Relaxed surfaces of Zr3InN2 (P-6m2)

Miller indices refer to the conventional cell with roughly a = 3.2 Å, c = 10.3 Å. A slab's termination, or an adsorbate's site, needn't be the most stable one. Unless it was free, the lattice is the bulk crystal's, which may come from another functional.

A (10-10) slab (5 In, 10 N and 15 Zr atoms), relaxed in r2SCAN with the first 12 atoms held:
30
Lattice="3.2517 0 0 0 10.2431 0 0 0 29.0803" pbc="T T F"
Zr 1.626 2.631 12.193
Zr 1.626 7.612 12.193
Zr 0 0 13.132
In 0 5.122 13.132
N 1.626 1.398 14.071
N 1.626 8.845 14.071
Zr 0 2.631 15.01
Zr 0 7.612 15.01
Zr 1.626 0 15.948
In 1.626 5.122 15.948
N 0 1.398 16.887
N 0 8.845 16.887
Zr 0 0 7.756
N 1.626 1.431 8.426
N 1.626 8.812 8.426
Zr 0 2.574 9.359
Zr 0 7.669 9.359
In 1.626 5.122 10.15
Zr 1.626 0 10.364
N 0 1.42 11.217
N 0 8.823 11.217
Zr 1.626 2.647 17.797
Zr 1.626 7.597 17.797
In 0 5.122 18.737
Zr 0 0 18.819
N 1.626 1.431 19.757
N 1.626 8.812 19.757
Zr 0 2.63 20.502
Zr 0 7.613 20.502
In 1.626 5.122 21.526

A (10-12) slab (5 In, 10 N and 15 Zr atoms), relaxed in r2SCAN with the first 12 atoms held:
30
Lattice="3.2517 0 0 0 11.6894 0 0 0 26.2873" pbc="T T F"
In 1.626 3.131 10.939
Zr 0 8.976 10.939
N 1.626 7.299 11.089
Zr 0 5.766 11.317
Zr 1.626 0.044 11.384
N 1.626 9.748 12.435
In 0 1.774 13.407
Zr 1.626 7.619 13.407
N 0 5.942 13.556
Zr 1.626 4.409 13.785
Zr 0 10.376 13.852
N 0 8.391 14.903
N 1.626 0.544 7.713
In 0 4.541 8.428
Zr 0 1.379 8.625
N 0 8.654 8.551
Zr 1.626 10.353 8.614
Zr 1.626 7.247 8.878
N 0 11.143 9.957
In 1.626 0.375 15.893
Zr 0 6.275 15.861
N 1.626 4.593 16.005
Zr 0 3.03 16.231
Zr 1.626 9.041 16.339
N 1.626 7.015 17.388
Zr 1.626 4.785 18.215
In 0 10.753 18.485
Zr 1.626 1.748 18.624
N 0 3.207 18.591
Zr 0 7.56 18.674

A (10-11) slab (5 In, 10 N and 15 Zr atoms), relaxed in r2SCAN with the first 11 atoms held:
30
Lattice="3.2517 0 0 1.6259 10.6232 0 0 0 28.6587" pbc="T T F"
N 3.252 7.534 12.19
Zr 1.626 6.096 12.768
N 3.252 10.229 12.931
In 3.252 3.445 13.013
Zr 3.252 0.546 14.163
Zr 3.252 8.384 14.37
N 1.626 6.787 14.905
Zr 3.252 5.349 15.483
N 1.626 9.482 15.646
In 1.626 2.699 15.728
Zr 3.252 10.423 16.878
N 1.626 0.941 7.818
Zr 3.252 1.886 8.62
Zr 3.252 9.901 9.116
N 1.626 8.26 9.437
In 1.626 4.251 10.082
Zr 3.252 6.956 10.066
N 3.252 0.373 10.236
Zr 1.626 1.315 11.478
Zr 1.626 9.137 11.716
Zr 1.626 7.653 17.079
N 3.252 6.04 17.596
Zr 1.626 4.558 18.21
In 3.252 1.902 18.448
N 3.252 8.738 18.404
Zr 1.626 9.58 19.585
Zr 3.252 6.744 19.696
N 1.626 5.308 20.455
Zr 3.252 3.911 20.826
In 1.626 1.24 21.123

A (0001) slab (2 In, 4 N and 6 Zr atoms), relaxed in r2SCAN with the first 5 atoms held:
12
Lattice="3.2517 0 0 -1.6259 2.8161 0 0 0 32.9954" pbc="T T F"
Zr 1.626 0.939 12.762
In 0 0 15.252
Zr 1.626 0.939 17.743
N 0 1.877 18.976
Zr 0 0 20.374
Zr 1.626 0.939 7.523
N 0 1.877 8.746
Zr 0 0 10.133
N 0 1.877 11.539
N 0 1.877 21.758
Zr 1.626 0.939 23.033
In 0 0 25.518

A (10-19) slab (10 In, 20 N and 30 Zr atoms), relaxed in r2SCAN with the first 31 atoms held:
60
Lattice="3.2517 0 0 1.6259 27.3363 0 0 0 29.2222" pbc="T T F"
N 1.626 8.713 11.786
Zr 3.252 3.838 12.248
Zr 1.626 10.916 12.225
N 1.626 27.17 12.36
Zr 1.626 23.226 12.623
N 3.252 6.102 12.841
In 3.252 16.201 12.776
Zr 1.626 1.227 13.304
Zr 3.252 8.305 13.281
N 3.252 24.559 13.415
Zr 3.252 20.615 13.678
In 1.626 13.59 13.831
N 1.626 3.492 13.896
Zr 1.626 5.694 14.336
Zr 1.626 25.953 14.359
N 1.626 21.948 14.47
Zr 1.626 18.004 14.734
In 3.252 10.979 14.886
N 3.252 0.881 14.951
Zr 3.252 3.083 15.391
Zr 3.252 23.342 15.414
N 3.252 19.337 15.525
Zr 3.252 15.394 15.789
In 1.626 8.368 15.942
N 3.252 25.606 16.006
Zr 1.626 0.472 16.446
Zr 1.626 20.731 16.469
N 1.626 16.726 16.58
Zr 1.626 12.783 16.844
In 3.252 5.757 16.997
N 1.626 22.995 17.062
In 3.252 2.085 7.406
In 3.252 26.858 8.488
Zr 3.252 6.433 8.615
N 1.626 7.76 9.128
Zr 1.626 3.707 9.402
In 1.626 24.105 9.563
N 3.252 5.056 10.247
Zr 3.252 9.017 10.285
Zr 3.252 1.108 10.556
In 3.252 21.457 10.646
N 3.252 10.975 10.958
Zr 1.626 6.404 11.245
N 1.626 2.478 11.288
Zr 3.252 25.821 11.546
In 1.626 18.82 11.715
Zr 3.252 18.141 17.521
Zr 1.626 25.189 17.492
N 3.252 14.149 17.612
Zr 3.252 10.304 17.879
N 3.252 20.377 18.098
Zr 1.626 15.54 18.559
Zr 3.252 22.592 18.554
N 1.626 11.427 18.786
N 1.626 17.81 19.16
Zr 3.252 12.924 19.473
Zr 1.626 20.027 19.609
N 3.252 15.155 20.153
Zr 3.252 17.366 20.637
Zr 1.626 14.867 21.54

A (20-23) slab (8 In, 16 N and 24 Zr atoms), relaxed in r2SCAN with the first 18 atoms held:
48
Lattice="3.2517 0 0 1.6259 22.1598 0 0 0 26.0473" pbc="T T F"
Zr 1.626 20.013 11.306
Zr 1.626 0.643 11.441
N 1.626 10.404 11.405
N 3.252 18.363 11.641
In 3.252 14.204 11.957
Zr 1.626 16.865 12.039
Zr 1.626 8.396 12.608
Zr 3.252 11.186 12.743
N 3.252 20.947 12.707
N 3.252 6.746 12.943
In 3.252 2.588 13.259
Zr 1.626 5.248 13.34
Zr 3.252 18.939 13.91
N 3.252 9.33 14.008
Zr 1.626 21.729 14.045
N 1.626 17.289 14.245
In 1.626 13.131 14.56
Zr 3.252 15.791 14.642
N 1.626 0.74 7.765
Zr 3.252 1.574 8.68
Zr 3.252 21.08 8.838
N 3.252 11.258 9.047
N 1.626 19.403 8.957
In 1.626 15.305 9.319
Zr 3.252 18.041 9.446
Zr 1.626 12.188 9.863
N 1.626 22.029 10.086
Zr 3.252 9.487 10.15
N 1.626 7.808 10.276
In 1.626 3.744 10.43
Zr 3.252 6.432 10.749
Zr 3.252 7.335 15.187
N 1.626 19.863 15.336
Zr 1.626 10.156 15.403
N 1.626 5.672 15.501
In 1.626 1.467 15.855
Zr 3.252 4.13 15.93
Zr 1.626 17.745 16.413
N 1.626 8.239 16.582
Zr 3.252 20.573 16.621
N 3.252 16.206 16.966
Zr 1.626 14.767 17.163
In 3.252 12.095 17.322
Zr 1.626 6.147 17.674
Zr 3.252 8.939 17.843
N 3.252 4.617 18.251
In 3.252 0.496 18.421
Zr 1.626 3.189 18.448

A (20-21) slab (8 In, 16 N and 24 Zr atoms), relaxed in r2SCAN with the first 21 atoms held:
48
Lattice="3.2517 0 0 1.6259 20.6789 0 0 0 26.9826" pbc="T T F"
Zr 3.252 12.498 11.113
N 3.252 0.873 11.41
Zr 1.626 9.764 11.685
Zr 3.252 17.433 11.791
N 3.252 8.252 12.424
In 1.626 14.838 12.382
Zr 1.626 1.967 12.508
N 3.252 11.021 12.805
Zr 1.626 19.912 13.08
Zr 1.626 6.902 13.186
In 3.252 4.307 13.777
N 3.252 18.399 13.819
Zr 1.626 12.115 13.903
N 1.626 0.49 14.2
Zr 3.252 9.381 14.475
Zr 1.626 17.05 14.581
N 1.626 7.868 15.214
In 3.252 14.455 15.172
Zr 3.252 1.584 15.298
N 1.626 10.637 15.595
Zr 3.252 19.528 15.87
Zr 1.626 20.646 7.775
N 3.252 19.137 8.227
N 1.626 1.29 8.634
Zr 1.626 17.878 8.998
Zr 3.252 10.136 9.151
N 1.626 8.614 9.597
In 3.252 15.257 9.559
Zr 3.252 2.295 9.716
N 1.626 11.417 10.052
Zr 3.252 7.363 10.397
Zr 3.252 20.285 10.351
In 1.626 4.722 10.825
N 1.626 18.761 11.015
Zr 3.252 6.478 15.933
In 1.626 3.907 16.547
Zr 3.252 11.793 16.687
N 1.626 17.985 16.652
N 3.252 0.123 17.051
Zr 1.626 8.97 17.282
Zr 3.252 16.72 17.252
Zr 1.626 1.186 17.959
N 3.252 7.422 18.038
In 1.626 14.211 18.083
N 3.252 10.252 18.426
Zr 1.626 6.146 18.616
Zr 1.626 11.35 19.224
In 3.252 3.532 19.308

A (20-25) slab (9 In, 18 N and 27 Zr atoms), relaxed in r2SCAN with the first 21 atoms held:
54
Lattice="3.2517 0 0 1.6259 24.8584 0 0 0 25.0957" pbc="T T F"
Zr 1.626 18.437 10.633
Zr 1.626 21.668 10.576
N 3.252 10.657 10.981
In 1.626 2.626 11.156
Zr 3.252 24.368 11.293
N 1.626 6.758 11.719
Zr 3.252 8.442 11.737
Zr 3.252 5.21 11.794
N 3.252 22.288 12.142
In 1.626 14.257 12.317
Zr 1.626 11.141 12.453
N 1.626 18.39 12.879
Zr 3.252 20.073 12.897
Zr 3.252 16.842 12.954
N 1.626 9.062 13.302
In 3.252 1.031 13.477
Zr 1.626 22.773 13.614
N 3.252 5.163 14.039
Zr 1.626 3.615 14.115
Zr 1.626 6.846 14.057
N 1.626 20.693 14.462
In 1.626 17.41 7.607
N 1.626 0.365 7.691
Zr 1.626 14.04 7.831
N 1.626 21.585 8.179
Zr 3.252 20.119 8.314
Zr 3.252 23.256 8.401
Zr 3.252 1.109 8.682
N 1.626 12.201 8.749
In 3.252 4.295 8.8
N 3.252 8.4 9.307
Zr 1.626 6.975 9.497
Zr 1.626 10.129 9.541
N 1.626 23.939 9.821
In 3.252 15.863 9.883
Zr 3.252 12.764 10.097
N 3.252 19.989 10.49
In 3.252 12.609 14.683
Zr 3.252 9.559 14.825
N 3.252 16.757 15.117
Zr 1.626 18.461 15.144
Zr 1.626 15.198 15.284
N 3.252 7.437 15.637
Zr 3.252 20.974 15.943
In 3.252 24.273 15.933
Zr 3.252 5.149 16.262
Zr 3.252 2.079 16.354
N 1.626 3.529 16.476
N 3.252 19.027 16.625
Zr 1.626 7.887 16.967
In 1.626 11.152 17.118
Zr 3.252 16.924 17.301
Zr 3.252 13.86 17.557
N 1.626 15.368 17.633

A (10-15) slab (7 In, 14 N and 21 Zr atoms), relaxed in r2SCAN with the first 15 atoms held:
42
Lattice="3.2517 0 0 1.6259 17.412 0 0 0 25.9885" pbc="T T F"
In 1.626 11.316 11.008
N 3.252 17.302 11.258
Zr 3.252 1.471 11.836
Zr 3.252 6.055 11.755
N 3.252 3.812 11.862
Zr 3.252 13.54 12.47
In 3.252 9.039 12.665
N 1.626 15.025 12.915
Zr 1.626 3.778 13.411
N 1.626 1.534 13.519
Zr 3.252 16.606 13.493
Zr 1.626 11.263 14.127
In 1.626 6.761 14.321
N 3.252 12.748 14.572
Zr 3.252 1.501 15.068
In 1.626 16.005 7.631
Zr 3.252 3.156 7.672
N 1.626 4.57 7.874
Zr 3.252 10.349 8.399
N 3.252 8.31 8.638
Zr 3.252 6.094 8.683
Zr 1.626 0.71 9.092
In 3.252 13.565 9.26
N 3.252 2.196 9.599
Zr 1.626 8.373 10.094
Zr 1.626 3.743 10.227
N 1.626 6.082 10.221
Zr 1.626 15.847 10.833
Zr 1.626 14.333 15.134
N 1.626 16.662 15.206
Zr 3.252 8.957 15.767
N 1.626 10.474 16.143
In 3.252 4.536 16.159
Zr 3.252 12.066 16.741
Zr 3.252 16.534 16.754
N 3.252 14.337 16.859
Zr 1.626 6.936 17.456
In 1.626 2.086 17.641
N 3.252 8.316 18.043
Zr 1.626 9.888 18.252
N 1.626 12.096 18.313
Zr 1.626 14.133 18.371

A (10-18) slab (9 In, 18 N and 27 Zr atoms), relaxed in r2SCAN with the first 27 atoms held:
54
Lattice="3.2517 0 0 0 24.7479 0 0 0 28.662" pbc="T T F"
Zr 1.626 11.31 11.837
Zr 0 4.24 12.162
In 0 16.614 12.162
N 0 0.243 12.444
N 0 6.527 12.658
Zr 0 21.063 12.876
Zr 0 8.747 13.003
Zr 1.626 1.676 13.328
In 1.626 14.05 13.328
N 1.626 22.427 13.61
N 1.626 3.964 13.823
Zr 1.626 18.499 14.041
Zr 1.626 6.183 14.169
In 0 11.486 14.493
Zr 0 23.86 14.493
N 0 19.864 14.775
N 0 1.4 14.989
Zr 0 15.935 15.207
Zr 0 3.619 15.334
In 1.626 8.923 15.659
Zr 1.626 21.297 15.659
N 1.626 17.3 15.941
N 1.626 23.584 16.154
Zr 1.626 13.372 16.372
Zr 1.626 1.056 16.5
In 0 6.359 16.825
Zr 0 18.733 16.825
In 0 2.26 7.406
Zr 0 6.673 8.424
In 1.626 24.501 8.597
N 1.626 8.016 8.895
Zr 1.626 3.982 9.319
In 0 21.791 9.79
Zr 0 9.314 9.997
N 0 5.365 10.11
Zr 0 1.441 10.589
N 0 11.304 10.572
In 1.626 19.2 10.983
Zr 1.626 6.751 11.055
N 1.626 2.838 11.26
N 1.626 9.066 11.53
Zr 1.626 23.607 11.686
N 0 14.765 17.08
N 0 21.006 17.307
Zr 0 10.937 17.511
Zr 0 23.239 17.657
Zr 1.626 16.192 17.969
N 1.626 12.096 18.37
N 1.626 18.48 18.475
Zr 1.626 20.708 18.82
Zr 0 13.62 18.994
N 0 15.874 19.576
Zr 0 18.098 19.977
Zr 1.626 15.639 20.979

A (10-17) slab (8 In, 16 N and 24 Zr atoms), relaxed in r2SCAN with the first 21 atoms held:
48
Lattice="3.2517 0 0 1.6259 22.2149 0 0 0 27.9385" pbc="T T F"
Zr 3.252 21.56 11.874
Zr 3.252 4.723 12.045
N 3.252 7.033 12.419
N 3.252 0.747 12.536
Zr 3.252 9.268 12.648
In 1.626 14.581 12.694
Zr 1.626 19.061 13.173
Zr 1.626 2.224 13.343
N 1.626 4.534 13.718
N 3.252 20.463 13.834
Zr 1.626 6.769 13.946
In 3.252 12.082 13.992
Zr 3.252 16.562 14.471
Zr 1.626 21.94 14.642
N 3.252 2.036 15.016
N 1.626 17.964 15.133
Zr 3.252 4.27 15.245
In 1.626 9.583 15.291
Zr 1.626 14.064 15.77
Zr 3.252 19.441 15.94
N 3.252 21.752 16.315
In 3.252 2.493 7.397
Zr 3.252 6.899 8.164
N 1.626 8.274 8.59
In 1.626 0.04 8.734
Zr 1.626 4.305 9.215
Zr 3.252 9.633 9.574
N 3.252 5.738 9.943
N 3.252 11.701 9.863
In 1.626 19.642 10.07
Zr 3.252 1.85 10.619
Zr 1.626 7.175 10.805
N 1.626 9.55 11.139
Zr 1.626 11.875 11.083
N 1.626 3.275 11.222
In 3.252 17.106 11.397
N 3.252 15.49 16.401
Zr 1.626 1.754 16.534
In 3.252 7.034 16.611
Zr 3.252 11.693 17.029
Zr 1.626 16.963 17.216
N 1.626 19.266 17.601
N 1.626 12.895 17.829
Zr 1.626 21.487 17.838
Zr 3.252 14.449 18.375
N 3.252 16.729 18.831
Zr 3.252 18.964 19.138
Zr 1.626 16.57 20.254

A (10-13) slab (5 In, 10 N and 15 Zr atoms), relaxed in r2SCAN with the first 10 atoms held:
30
Lattice="3.2517 0 0 1.6259 13.2776 0 0 0 25.7259" pbc="T T F"
Zr 1.626 10.529 11.708
In 3.252 0.367 11.845
N 1.626 8.383 12.372
Zr 1.626 2.886 12.706
N 3.252 4.435 12.766
Zr 1.626 6.11 12.931
Zr 3.252 8.737 13.881
In 3.252 11.853 14.017
N 3.252 6.591 14.545
Zr 3.252 1.094 14.878
In 3.252 4.123 7.497
N 1.626 11.679 8.191
Zr 1.626 6.577 8.398
N 3.252 8.043 8.419
Zr 1.626 9.671 8.764
Zr 3.252 12.342 9.234
In 1.626 2.185 9.554
N 3.252 10.234 10.235
N 1.626 6.252 10.544
Zr 3.252 4.668 10.563
Zr 3.252 7.891 10.825
N 1.626 2.647 14.913
Zr 3.252 4.328 15.08
Zr 1.626 6.966 16.065
In 1.626 10.097 16.301
N 1.626 4.734 16.705
Zr 3.252 12.672 16.98
Zr 1.626 2.444 17.123
N 3.252 0.832 17.223
Zr 3.252 5.154 18.017
